Relaxed structures from a DFT study of an adlayer of NbCp on Si-terminated NbSi2(10-12)

They can include metastable forms and reference structures, such as a clean host or a free molecule. Learned potentials proposed many of the starting structures, and made any amorphous part.

A slab (C20H20Nb40Si80), relaxed in rev-vdW-DF2 with the first 60 atoms held:
160
Lattice="14.3393 0 0 -1.4309 14.2677 0 0 0 27.5" pbc="T T F"
Si 10.837 1.617 6
Si 6.56 2.243 6.037
Si -0.275 5.184 6
Si 9.787 5.81 6.037
Si 2.952 8.751 6
Si 13.014 9.377 6.037
Si 6.179 12.318 6
Si 1.902 12.944 6.037
Si 13.782 0.504 6.487
Si 2.67 4.071 6.487
Si 5.897 7.638 6.487
Si 9.124 11.205 6.487
Nb 8.364 0.541 6.881
Si 4.105 1.081 6.863
Nb 11.592 4.108 6.881
Si 7.332 4.648 6.863
Nb 0.479 7.675 6.881
Si 10.559 8.215 6.863
Nb 3.706 11.241 6.881
Si -0.553 11.782 6.863
Nb 0.284 2.986 7.313
Nb 3.511 6.553 7.313
Nb 6.738 10.12 7.313
Nb 9.965 13.687 7.313
Nb 1.702 0.082 7.744
Nb 4.929 3.648 7.744
Nb 8.156 7.215 7.744
Nb 11.384 10.782 7.744
Si 9.119 3.031 7.763
Si 12.346 6.598 7.763
Si 1.234 10.165 7.763
Si 4.461 13.732 7.763
Si 12.238 1.901 8.138
Si 1.126 5.468 8.138
Si 4.353 9.035 8.138
Si 7.58 12.602 8.138
Si 6.803 2.023 8.588
Si 2.526 2.649 8.626
Si 10.03 5.59 8.588
Si 5.753 6.216 8.626
Si 13.257 9.157 8.588
Si 8.981 9.783 8.626
Si 2.145 12.724 8.588
Si 12.208 13.35 8.626
Si 9.748 0.911 9.076
Si 12.975 4.478 9.076
Si 1.863 8.045 9.076
Si 5.09 11.611 9.076
Nb 4.331 0.947 9.47
Si 0.071 1.487 9.451
Nb 7.558 4.514 9.47
Si 3.298 5.054 9.451
Nb 10.785 8.081 9.47
Si 6.525 8.621 9.451
Nb -0.327 11.648 9.47
Si 9.753 12.188 9.451
Nb 10.589 3.393 9.901
Nb -0.523 6.959 9.901
Nb 2.704 10.526 9.901
Nb 5.931 14.093 9.901
Nb 12.003 0.477 10.306
Si 5.101 3.44 10.341
Nb 0.881 4.048 10.34
Si 8.317 6.979 10.312
Nb 4.12 7.604 10.318
Si 11.545 10.558 10.315
Nb 7.348 11.2 10.327
Si 0.408 14.118 10.307
Si 8.212 2.292 10.72
Si 11.42 5.874 10.72
Si 0.327 9.433 10.732
Si 3.574 12.988 10.73
Si 2.798 2.438 11.066
Si 4.965 10.171 11.12
Si 8.176 13.736 11.133
Si 12.845 3.034 11.239
Si 5.976 6.006 11.229
Si 1.742 6.591 11.232
Si 12.413 13.137 11.24
Si 9.19 9.577 11.263
Si 5.679 1.348 11.659
Si 8.928 4.894 11.722
Si 12.155 8.457 11.696
Si 1.048 12.014 11.712
Si 10.404 1.85 12.02
Si 13.557 5.45 12.007
Nb 6.798 8.508 12.013
Si 2.502 8.962 12.015
Nb 10.007 12.08 12.038
Nb 0.389 1.391 12.081
Nb 3.577 4.91 12.058
Si 5.745 12.634 12.215
Nb 3.311 0.175 12.393
Nb 6.615 3.791 12.424
Nb 9.791 7.35 12.415
Nb 13.024 10.906 12.418
Nb 3.292 11.515 12.845
Nb 7.933 0.901 12.881
Nb 11.171 4.422 12.867
Nb 0.052 7.969 12.865
Si 12.342 0.35 12.971
Si 1.103 4.019 13.041
Si 4.44 7.368 12.999
Si 7.553 11.082 12.957
Si 7.394 6.226 13.227
Si 10.665 9.779 13.224
Si -0.527 13.328 13.23
Si 2.895 2.533 13.412
Si 5.112 9.77 13.49
Si 8.373 13.53 13.512
Si 8.881 3.238 13.711
Si 1.918 6.434 13.743
Si 11.977 6.843 13.66
Si 0.901 10.348 13.671
Si 4.124 13.853 13.69
Si 12.983 2.825 13.754
Nb 5.242 2.067 14.23
Nb 10.656 1.558 14.618
Nb -0.504 5.392 14.604
Nb 2.889 8.994 14.611
H 5.502 4.803 15.697
C 5.391 3.756 15.964
H 11.169 13.803 16.042
H 3.163 3.483 16.096
H 8.568 13.082 16.147
C 6.451 2.839 16.212
C 4.16 3.052 16.15
H 7.511 3.071 16.159
C 11.765 0.186 16.298
H 5.303 10.26 16.261
C 8.959 14.083 16.316
H 5.033 7.578 16.425
C 4.373 9.721 16.424
C 5.883 1.576 16.537
C 4.468 1.704 16.498
C 4.232 8.308 16.531
H 0.13 3.129 16.634
C 3.095 10.312 16.628
H 2.874 11.375 16.61
H 3.748 0.91 16.683
C 9.627 0.953 16.718
C 11.856 1.54 16.723
H 11.913 4.119 16.662
C -0.174 4.173 16.652
C 12.833 4.689 16.694
H 1.805 5.202 16.673
C 0.721 5.278 16.664
C 12.909 6.103 16.736
C -0.059 6.475 16.701
H 0.312 7.492 16.696
H 6.422 0.662 16.768
H 8.551 0.985 16.847
H 12.064 6.786 16.777
C 2.872 8.026 16.834
H 12.78 2.08 16.882
C 2.161 9.262 16.888
C 10.538 2.017 16.982
H 2.473 7.044 17.048
H 1.113 9.404 17.135
H 10.262 3.003 17.346

A slab (C20H20Nb40Si80), relaxed in rev-vdW-DF2 with the first 60 atoms held:
160
Lattice="14.3393 0 0 -1.4309 14.2677 0 0 0 27.5" pbc="T T F"
Si 10.837 1.617 6
Si 6.56 2.243 6.037
Si -0.275 5.184 6
Si 9.787 5.81 6.037
Si 2.952 8.751 6
Si 13.014 9.377 6.037
Si 6.179 12.318 6
Si 1.902 12.944 6.037
Si 13.782 0.504 6.487
Si 2.67 4.071 6.487
Si 5.897 7.638 6.487
Si 9.124 11.205 6.487
Nb 8.364 0.541 6.881
Si 4.105 1.081 6.863
Nb 11.592 4.108 6.881
Si 7.332 4.648 6.863
Nb 0.479 7.675 6.881
Si 10.559 8.215 6.863
Nb 3.706 11.241 6.881
Si -0.553 11.782 6.863
Nb 0.284 2.986 7.313
Nb 3.511 6.553 7.313
Nb 6.738 10.12 7.313
Nb 9.965 13.687 7.313
Nb 1.702 0.082 7.744
Nb 4.929 3.648 7.744
Nb 8.156 7.215 7.744
Nb 11.384 10.782 7.744
Si 9.119 3.031 7.763
Si 12.346 6.598 7.763
Si 1.234 10.165 7.763
Si 4.461 13.732 7.763
Si 12.238 1.901 8.138
Si 1.126 5.468 8.138
Si 4.353 9.035 8.138
Si 7.58 12.602 8.138
Si 6.803 2.023 8.588
Si 2.526 2.649 8.626
Si 10.03 5.59 8.588
Si 5.753 6.216 8.626
Si 13.257 9.157 8.588
Si 8.981 9.783 8.626
Si 2.145 12.724 8.588
Si 12.208 13.35 8.626
Si 9.748 0.911 9.076
Si 12.975 4.478 9.076
Si 1.863 8.045 9.076
Si 5.09 11.611 9.076
Nb 4.331 0.947 9.47
Si 0.071 1.487 9.451
Nb 7.558 4.514 9.47
Si 3.298 5.054 9.451
Nb 10.785 8.081 9.47
Si 6.525 8.621 9.451
Nb -0.327 11.648 9.47
Si 9.753 12.188 9.451
Nb 10.589 3.393 9.901
Nb -0.523 6.959 9.901
Nb 2.704 10.526 9.901
Nb 5.931 14.093 9.901
Nb 12.003 0.477 10.305
Si 5.101 3.44 10.342
Nb 0.882 4.048 10.34
Si 8.317 6.98 10.313
Nb 4.12 7.604 10.319
Si 11.544 10.558 10.314
Nb 7.348 11.199 10.326
Si 0.408 14.119 10.307
Si 8.213 2.292 10.72
Si 11.42 5.874 10.72
Si 0.327 9.434 10.731
Si 3.573 12.988 10.73
Si 2.799 2.438 11.068
Si 4.964 10.173 11.123
Si 8.176 13.735 11.13
Si 12.845 3.033 11.238
Si 5.975 6.006 11.23
Si 1.741 6.59 11.234
Si 12.413 13.138 11.238
Si 9.19 9.577 11.263
Si 5.679 1.349 11.659
Si 8.928 4.893 11.723
Si 12.154 8.457 11.697
Si 1.048 12.014 11.711
Si 10.405 1.849 12.021
Si 13.557 5.45 12.006
Nb 6.797 8.509 12.013
Si 2.501 8.961 12.015
Nb 10.007 12.08 12.037
Nb 0.388 1.391 12.08
Nb 3.576 4.91 12.059
Si 5.745 12.633 12.214
Nb 3.311 0.175 12.394
Nb 6.617 3.79 12.424
Nb 9.791 7.35 12.415
Nb 13.023 10.906 12.417
Nb 3.291 11.515 12.846
Nb 7.932 0.9 12.879
Nb 11.173 4.421 12.867
Nb 0.05 7.969 12.864
Si 12.343 0.344 12.969
Si 1.102 4.018 13.041
Si 4.435 7.366 13
Si 7.555 11.082 12.956
Si 7.396 6.227 13.225
Si 10.664 9.779 13.224
Si -0.528 13.328 13.23
Si 2.895 2.531 13.416
Si 5.106 9.762 13.494
Si 8.369 13.527 13.508
Si 12.981 2.817 13.75
Si 8.886 3.234 13.71
Si 1.912 6.434 13.748
Si 11.979 6.844 13.661
Si 0.896 10.35 13.666
Si 4.125 13.853 13.689
Nb 5.245 2.067 14.232
Nb 10.656 1.544 14.62
Nb -0.507 5.386 14.604
Nb 2.874 8.995 14.611
H 5.591 4.794 15.698
C 5.447 3.75 15.963
H 11.187 13.788 16.02
H 3.213 3.549 16.095
H 8.596 13.034 16.108
C 6.477 2.8 16.212
H 7.545 2.996 16.157
C 4.195 3.087 16.153
C 11.776 0.157 16.283
H 5.228 10.317 16.296
C 8.973 14.039 16.289
C 5.869 1.558 16.542
C 4.46 1.73 16.505
H 5.011 7.631 16.47
C 4.307 9.759 16.452
H 0.125 3.099 16.604
C -0.185 4.141 16.637
H 11.902 4.072 16.627
C 4.194 8.344 16.559
C 3.015 10.323 16.629
H 2.771 11.382 16.604
C 9.627 0.892 16.708
H 3.715 0.96 16.69
C 11.849 1.504 16.732
C 12.818 4.648 16.676
H 1.786 5.184 16.688
C 0.702 5.251 16.672
C 12.884 6.06 16.739
C -0.086 6.442 16.721
H 0.278 7.461 16.736
H 6.381 0.627 16.774
H 8.55 0.908 16.835
H 12.034 6.736 16.782
C 2.834 8.034 16.835
H 12.766 2.05 16.907
C 2.097 9.255 16.872
C 10.525 1.962 16.994
H 2.452 7.044 17.042
H 1.041 9.378 17.096
H 10.238 2.94 17.374

A slab (C20H20Nb40Si80), relaxed in rev-vdW-DF2 with the first 60 atoms held:
160
Lattice="14.3393 0 0 -1.4309 14.2677 0 0 0 27.5" pbc="T T F"
Si 10.837 1.617 6
Si 6.56 2.243 6.037
Si -0.275 5.184 6
Si 9.787 5.81 6.037
Si 2.952 8.751 6
Si 13.014 9.377 6.037
Si 6.179 12.318 6
Si 1.902 12.944 6.037
Si 13.782 0.504 6.487
Si 2.67 4.071 6.487
Si 5.897 7.638 6.487
Si 9.124 11.205 6.487
Nb 8.364 0.541 6.881
Si 4.105 1.081 6.863
Nb 11.592 4.108 6.881
Si 7.332 4.648 6.863
Nb 0.479 7.675 6.881
Si 10.559 8.215 6.863
Nb 3.706 11.241 6.881
Si -0.553 11.782 6.863
Nb 0.284 2.986 7.313
Nb 3.511 6.553 7.313
Nb 6.738 10.12 7.313
Nb 9.965 13.687 7.313
Nb 1.702 0.082 7.744
Nb 4.929 3.648 7.744
Nb 8.156 7.215 7.744
Nb 11.384 10.782 7.744
Si 9.119 3.031 7.763
Si 12.346 6.598 7.763
Si 1.234 10.165 7.763
Si 4.461 13.732 7.763
Si 12.238 1.901 8.138
Si 1.126 5.468 8.138
Si 4.353 9.035 8.138
Si 7.58 12.602 8.138
Si 6.803 2.023 8.588
Si 2.526 2.649 8.626
Si 10.03 5.59 8.588
Si 5.753 6.216 8.626
Si 13.257 9.157 8.588
Si 8.981 9.783 8.626
Si 2.145 12.724 8.588
Si 12.208 13.35 8.626
Si 9.748 0.911 9.076
Si 12.975 4.478 9.076
Si 1.863 8.045 9.076
Si 5.09 11.611 9.076
Nb 4.331 0.947 9.47
Si 0.071 1.487 9.451
Nb 7.558 4.514 9.47
Si 3.298 5.054 9.451
Nb 10.785 8.081 9.47
Si 6.525 8.621 9.451
Nb -0.327 11.648 9.47
Si 9.753 12.188 9.451
Nb 10.589 3.393 9.901
Nb -0.523 6.959 9.901
Nb 2.704 10.526 9.901
Nb 5.931 14.093 9.901
Nb 12.003 0.477 10.306
Si 5.101 3.44 10.342
Nb 0.882 4.048 10.34
Si 8.317 6.98 10.313
Nb 4.12 7.604 10.319
Si 11.544 10.557 10.314
Nb 7.348 11.2 10.326
Si 0.408 14.119 10.307
Si 8.213 2.292 10.72
Si 11.42 5.874 10.72
Si 0.327 9.434 10.731
Si 3.573 12.988 10.73
Si 2.799 2.438 11.067
Si 4.965 10.172 11.121
Si 8.176 13.736 11.133
Si 12.846 3.034 11.239
Si 5.976 6.006 11.229
Si 1.742 6.591 11.232
Si 12.412 13.138 11.239
Si 9.19 9.577 11.263
Si 5.679 1.349 11.659
Si 8.928 4.894 11.722
Si 12.155 8.456 11.697
Si 1.048 12.014 11.71
Si 10.404 1.85 12.02
Si 13.557 5.451 12.007
Nb 6.797 8.508 12.012
Si 2.501 8.962 12.015
Nb 10.006 12.08 12.038
Nb 0.389 1.391 12.081
Nb 3.577 4.911 12.058
Si 5.745 12.634 12.215
Nb 3.31 0.175 12.393
Nb 6.616 3.79 12.424
Nb 9.791 7.35 12.415
Nb 13.023 10.906 12.417
Nb 3.291 11.514 12.845
Nb 7.933 0.901 12.881
Nb 11.172 4.422 12.867
Nb 0.052 7.969 12.864
Si 12.342 0.351 12.971
Si 1.104 4.02 13.04
Si 4.437 7.367 13.001
Si 7.552 11.083 12.957
Si 7.395 6.226 13.227
Si 10.664 9.778 13.224
Si -0.526 13.328 13.229
Si 2.894 2.532 13.414
Si 5.11 9.764 13.49
Si 8.373 13.531 13.513
Si 8.881 3.238 13.71
Si 1.92 6.438 13.743
Si 11.979 6.842 13.663
Si 0.895 10.351 13.667
Si 4.124 13.854 13.689
Si 12.983 2.825 13.753
Nb 5.242 2.068 14.231
Nb 10.656 1.559 14.618
Nb -0.5 5.391 14.605
Nb 2.881 9.007 14.612
H 5.473 4.805 15.704
C 5.379 3.756 15.968
H 11.151 13.783 16.036
H 3.156 3.452 16.113
C 6.452 2.854 16.208
C 4.158 3.036 16.159
H 7.508 3.1 16.151
H 8.541 13.097 16.158
C 11.758 0.177 16.296
H 5.231 10.371 16.272
C 8.947 14.093 16.323
C 4.32 9.8 16.437
C 5.903 1.582 16.531
C 4.486 1.69 16.501
H 5.054 7.681 16.455
C 4.228 8.383 16.549
H 0.159 3.126 16.626
C -0.149 4.168 16.647
C 3.022 10.347 16.625
H 2.764 11.402 16.6
H 3.778 0.887 16.688
C 9.632 0.972 16.726
C 11.869 1.531 16.715
H 11.939 4.102 16.672
C 12.855 4.678 16.699
H 1.824 5.21 16.658
C 0.74 5.278 16.656
C 12.923 6.091 16.743
C -0.046 6.47 16.701
H 0.32 7.488 16.695
H 6.456 0.675 16.757
H 12.075 6.769 16.79
C 2.875 8.055 16.841
H 8.559 1.02 16.864
H 12.801 2.059 16.866
C 2.122 9.267 16.881
C 10.558 2.025 16.982
H 2.508 7.061 17.056
H 1.067 9.377 17.118
H 10.296 3.016 17.345

A slab (C25H25Nb41Si80), relaxed in rev-vdW-DF2 with the first 60 atoms held:
171
Lattice="14.3393 0 0 -1.4309 14.2677 0 0 0 27.5" pbc="T T F"
Si 10.837 1.617 6
Si 6.56 2.243 6.037
Si -0.275 5.184 6
Si 9.787 5.81 6.037
Si 2.952 8.751 6
Si 13.014 9.377 6.037
Si 6.179 12.318 6
Si 1.902 12.944 6.037
Si 13.782 0.504 6.487
Si 2.67 4.071 6.487
Si 5.897 7.638 6.487
Si 9.124 11.205 6.487
Nb 8.364 0.541 6.881
Si 4.105 1.081 6.863
Nb 11.592 4.108 6.881
Si 7.332 4.648 6.863
Nb 0.479 7.675 6.881
Si 10.559 8.215 6.863
Nb 3.706 11.241 6.881
Si -0.553 11.782 6.863
Nb 0.284 2.986 7.313
Nb 3.511 6.553 7.313
Nb 6.738 10.12 7.313
Nb 9.965 13.687 7.313
Nb 1.702 0.082 7.744
Nb 4.929 3.648 7.744
Nb 8.156 7.215 7.744
Nb 11.384 10.782 7.744
Si 9.119 3.031 7.763
Si 12.346 6.598 7.763
Si 1.234 10.165 7.763
Si 4.461 13.732 7.763
Si 12.238 1.901 8.138
Si 1.126 5.468 8.138
Si 4.353 9.035 8.138
Si 7.58 12.602 8.138
Si 6.803 2.023 8.588
Si 2.526 2.649 8.626
Si 10.03 5.59 8.588
Si 5.753 6.216 8.626
Si 13.257 9.157 8.588
Si 8.981 9.783 8.626
Si 2.145 12.724 8.588
Si 12.208 13.35 8.626
Si 9.748 0.911 9.076
Si 12.975 4.478 9.076
Si 1.863 8.045 9.076
Si 5.09 11.611 9.076
Nb 4.331 0.947 9.47
Si 0.071 1.487 9.451
Nb 7.558 4.514 9.47
Si 3.298 5.054 9.451
Nb 10.785 8.081 9.47
Si 6.525 8.621 9.451
Nb -0.327 11.648 9.47
Si 9.753 12.188 9.451
Nb 10.589 3.393 9.901
Nb -0.523 6.959 9.901
Nb 2.704 10.526 9.901
Nb 5.931 14.093 9.901
Nb 12.007 0.48 10.305
Nb 0.882 4.047 10.344
Si 8.306 6.992 10.316
Nb 4.101 7.597 10.306
Si 11.545 10.566 10.308
Si 0.416 14.123 10.306
Si 5.106 3.452 10.356
Nb 7.344 11.198 10.36
Si 8.215 2.299 10.726
Si 11.424 5.874 10.72
Si 0.312 9.441 10.726
Si 3.584 12.983 10.76
Si 2.8 2.437 11.068
Si 8.182 13.748 11.131
Si 12.843 3.033 11.228
Si 1.726 6.589 11.227
Si 9.212 9.56 11.153
Si 4.969 10.199 11.244
Si 12.44 13.153 11.23
Si 5.988 6.031 11.283
Si 5.689 1.355 11.655
Si 8.921 4.925 11.734
Si 12.116 8.482 11.717
Si 1.058 12.014 11.723
Nb 6.79 8.511 11.926
Si 10.406 1.856 12.025
Si 13.55 5.459 12.009
Si 2.474 8.962 12.001
Nb 10.038 12.105 11.994
Nb 0.391 1.392 12.08
Nb 3.564 4.913 12.06
Si 5.788 12.605 12.233
Nb 3.307 0.174 12.4
Nb 9.784 7.358 12.425
Nb 12.994 10.92 12.418
Nb 6.624 3.811 12.456
Nb 0.02 7.98 12.849
Nb 7.946 0.896 12.882
Nb 11.175 4.418 12.871
Nb 3.314 11.468 12.889
Si 12.317 0.339 12.965
Si 4.277 7.385 12.958
Si 1.093 4.013 13.053
Si 7.789 11.006 13.066
Si -0.525 13.326 13.244
Si 7.456 6.316 13.348
Si 10.278 9.827 13.306
Si 2.891 2.528 13.419
Si 8.363 13.484 13.498
Si 0.841 10.383 13.628
Si 12.971 2.794 13.726
Si 8.892 3.23 13.717
Si 11.977 6.858 13.659
Si 4.13 13.833 13.685
Si 1.871 6.445 13.757
Si 5.246 9.556 13.752
Nb 5.253 2.058 14.218
Nb 7.87 8.811 14.487
Nb 10.632 1.534 14.632
Nb -0.535 5.38 14.616
Nb 2.78 9.032 14.585
H 4.75 4.77 15.726
H 7.243 3.806 15.945
H 9.88 12.981 15.854
C 5.015 3.747 15.985
C 6.332 3.233 16.089
H 10.569 9.39 16.085
C 9.605 13.974 16.205
C 4.102 2.682 16.262
H 3.019 2.762 16.317
H 9.57 6.887 16.256
C 9.531 9.128 16.277
H 7.367 13.875 16.35
H 13.033 0.673 16.448
C 6.243 1.845 16.399
H 11.454 4.48 16.351
C 9.013 7.81 16.391
C 9.713 0.178 16.482
C 11.95 0.747 16.519
H 7.074 1.164 16.548
C 4.86 1.504 16.515
H 13.671 2.88 16.461
C 13.645 3.962 16.542
C 12.477 4.795 16.526
C 8.468 10.049 16.506
H 4.512 10.812 16.51
H 8.547 11.133 16.51
H 4.896 8.115 16.644
C 3.741 10.05 16.593
C 2.35 10.296 16.645
H 1.872 11.271 16.612
C 7.624 7.913 16.706
C 2.671 8.013 16.748
C 3.944 8.636 16.652
C 1.677 9.042 16.726
H 4.458 0.526 16.763
H 1.47 4.47 16.841
C 0.438 4.798 16.75
C 12.894 6.132 16.752
H 12.247 7.003 16.819
H 0.598 8.927 16.776
C 7.293 9.298 16.786
C -0.035 6.136 16.879
H 2.519 6.944 16.85
H 6.954 7.074 16.883
C 9.815 1.507 16.959
C 11.193 1.858 16.991
H 0.564 7.004 17.098
H 6.334 9.718 17.063
H 8.994 2.148 17.27
H 11.592 2.777 17.396

A slab (C25H25Nb41Si80), relaxed in rev-vdW-DF2 with the first 60 atoms held:
171
Lattice="14.3393 0 0 -1.4309 14.2677 0 0 0 27.5" pbc="T T F"
Si 10.837 1.617 6
Si 6.56 2.243 6.037
Si -0.275 5.184 6
Si 9.787 5.81 6.037
Si 2.952 8.751 6
Si 13.014 9.377 6.037
Si 6.179 12.318 6
Si 1.902 12.944 6.037
Si 13.782 0.504 6.487
Si 2.67 4.071 6.487
Si 5.897 7.638 6.487
Si 9.124 11.205 6.487
Nb 8.364 0.541 6.881
Si 4.105 1.081 6.863
Nb 11.592 4.108 6.881
Si 7.332 4.648 6.863
Nb 0.479 7.675 6.881
Si 10.559 8.215 6.863
Nb 3.706 11.241 6.881
Si -0.553 11.782 6.863
Nb 0.284 2.986 7.313
Nb 3.511 6.553 7.313
Nb 6.738 10.12 7.313
Nb 9.965 13.687 7.313
Nb 1.702 0.082 7.744
Nb 4.929 3.648 7.744
Nb 8.156 7.215 7.744
Nb 11.384 10.782 7.744
Si 9.119 3.031 7.763
Si 12.346 6.598 7.763
Si 1.234 10.165 7.763
Si 4.461 13.732 7.763
Si 12.238 1.901 8.138
Si 1.126 5.468 8.138
Si 4.353 9.035 8.138
Si 7.58 12.602 8.138
Si 6.803 2.023 8.588
Si 2.526 2.649 8.626
Si 10.03 5.59 8.588
Si 5.753 6.216 8.626
Si 13.257 9.157 8.588
Si 8.981 9.783 8.626
Si 2.145 12.724 8.588
Si 12.208 13.35 8.626
Si 9.748 0.911 9.076
Si 12.975 4.478 9.076
Si 1.863 8.045 9.076
Si 5.09 11.611 9.076
Nb 4.331 0.947 9.47
Si 0.071 1.487 9.451
Nb 7.558 4.514 9.47
Si 3.298 5.054 9.451
Nb 10.785 8.081 9.47
Si 6.525 8.621 9.451
Nb -0.327 11.648 9.47
Si 9.753 12.188 9.451
Nb 10.589 3.393 9.901
Nb -0.523 6.959 9.901
Nb 2.704 10.526 9.901
Nb 5.931 14.093 9.901
Nb 12.007 0.479 10.303
Nb 0.882 4.047 10.34
Si 8.307 6.991 10.317
Nb 4.1 7.599 10.308
Si 11.544 10.565 10.308
Si 0.416 14.124 10.306
Si 5.108 3.452 10.355
Nb 7.345 11.198 10.363
Si 8.214 2.299 10.726
Si 11.424 5.874 10.719
Si 0.312 9.441 10.726
Si 3.583 12.984 10.759
Si 2.801 2.436 11.066
Si 8.183 13.747 11.137
Si 12.845 3.033 11.233
Si 1.725 6.591 11.223
Si 9.214 9.561 11.157
Si 4.97 10.199 11.243
Si 12.439 13.154 11.233
Si 5.987 6.029 11.277
Si 5.688 1.356 11.659
Si 8.924 4.922 11.731
Si 12.113 8.48 11.724
Si 1.059 12.017 11.717
Nb 6.789 8.508 11.926
Si 10.407 1.856 12.018
Si 13.55 5.461 12.01
Si 2.477 8.962 12.009
Nb 10.037 12.105 11.998
Nb 0.394 1.394 12.08
Nb 3.565 4.918 12.056
Si 5.792 12.604 12.234
Nb 3.307 0.175 12.402
Nb 9.787 7.357 12.426
Nb 12.99 10.921 12.417
Nb 6.623 3.812 12.459
Nb 0.018 7.979 12.849
Nb 7.946 0.896 12.88
Nb 11.177 4.418 12.869
Nb 3.314 11.466 12.888
Si 12.325 0.348 12.959
Si 1.1 4.014 13.034
Si 4.274 7.385 12.965
Si 7.799 10.998 13.074
Si -0.522 13.326 13.244
Si 7.458 6.307 13.338
Si 10.286 9.828 13.31
Si 2.903 2.535 13.412
Si 8.357 13.483 13.512
Si 0.836 10.383 13.612
Si 12.985 2.81 13.738
Si 8.893 3.232 13.716
Si 1.892 6.465 13.746
Si 11.98 6.843 13.672
Si 4.133 13.832 13.678
Si 5.252 9.535 13.753
Nb 5.255 2.053 14.225
Nb 7.886 8.771 14.482
Nb 10.655 1.545 14.617
Nb -0.485 5.394 14.608
Nb 2.789 9.095 14.607
H 5.459 4.795 15.692
C 5.381 3.745 15.96
H 11.05 13.644 15.981
H 7.52 3.117 16.131
H 3.163 3.414 16.124
H 10.627 8.989 16.08
C 6.467 2.857 16.195
C 4.17 3.008 16.16
H 9.327 6.629 16.237
H 8.394 13.134 16.157
C 11.708 0.086 16.269
C 9.567 8.855 16.283
C 8.877 14.093 16.331
C 8.889 7.614 16.382
H 4.643 10.938 16.37
H 2.047 11.608 16.383
C 5.937 1.578 16.52
C 4.518 1.667 16.5
H 0.322 3.097 16.537
C 8.625 9.901 16.519
C 3.815 10.25 16.52
C 2.447 10.606 16.521
H 8.85 10.963 16.532
H 12.056 3.907 16.609
C -0.045 4.119 16.603
H 6.504 0.677 16.74
H 3.822 0.856 16.694
C 11.918 1.429 16.69
C 12.93 4.538 16.671
C 0.769 5.285 16.66
H 1.856 5.296 16.662
C -0.097 6.417 16.749
C 7.52 7.887 16.686
C 3.907 8.841 16.737
C 1.679 9.423 16.736
C 9.649 1.014 16.756
H 12.888 1.894 16.813
C 12.901 5.948 16.772
H 12.01 6.566 16.848
H 6.753 7.133 16.848
H 0.199 7.455 16.8
H 4.819 8.257 16.806
C 7.363 9.302 16.783
H 0.596 9.398 16.816
H 8.585 1.13 16.928
C 2.589 8.333 16.888
C 10.647 2.004 16.989
H 2.343 7.308 17.136
H 6.457 9.833 17.051
H 10.453 3.002 17.372
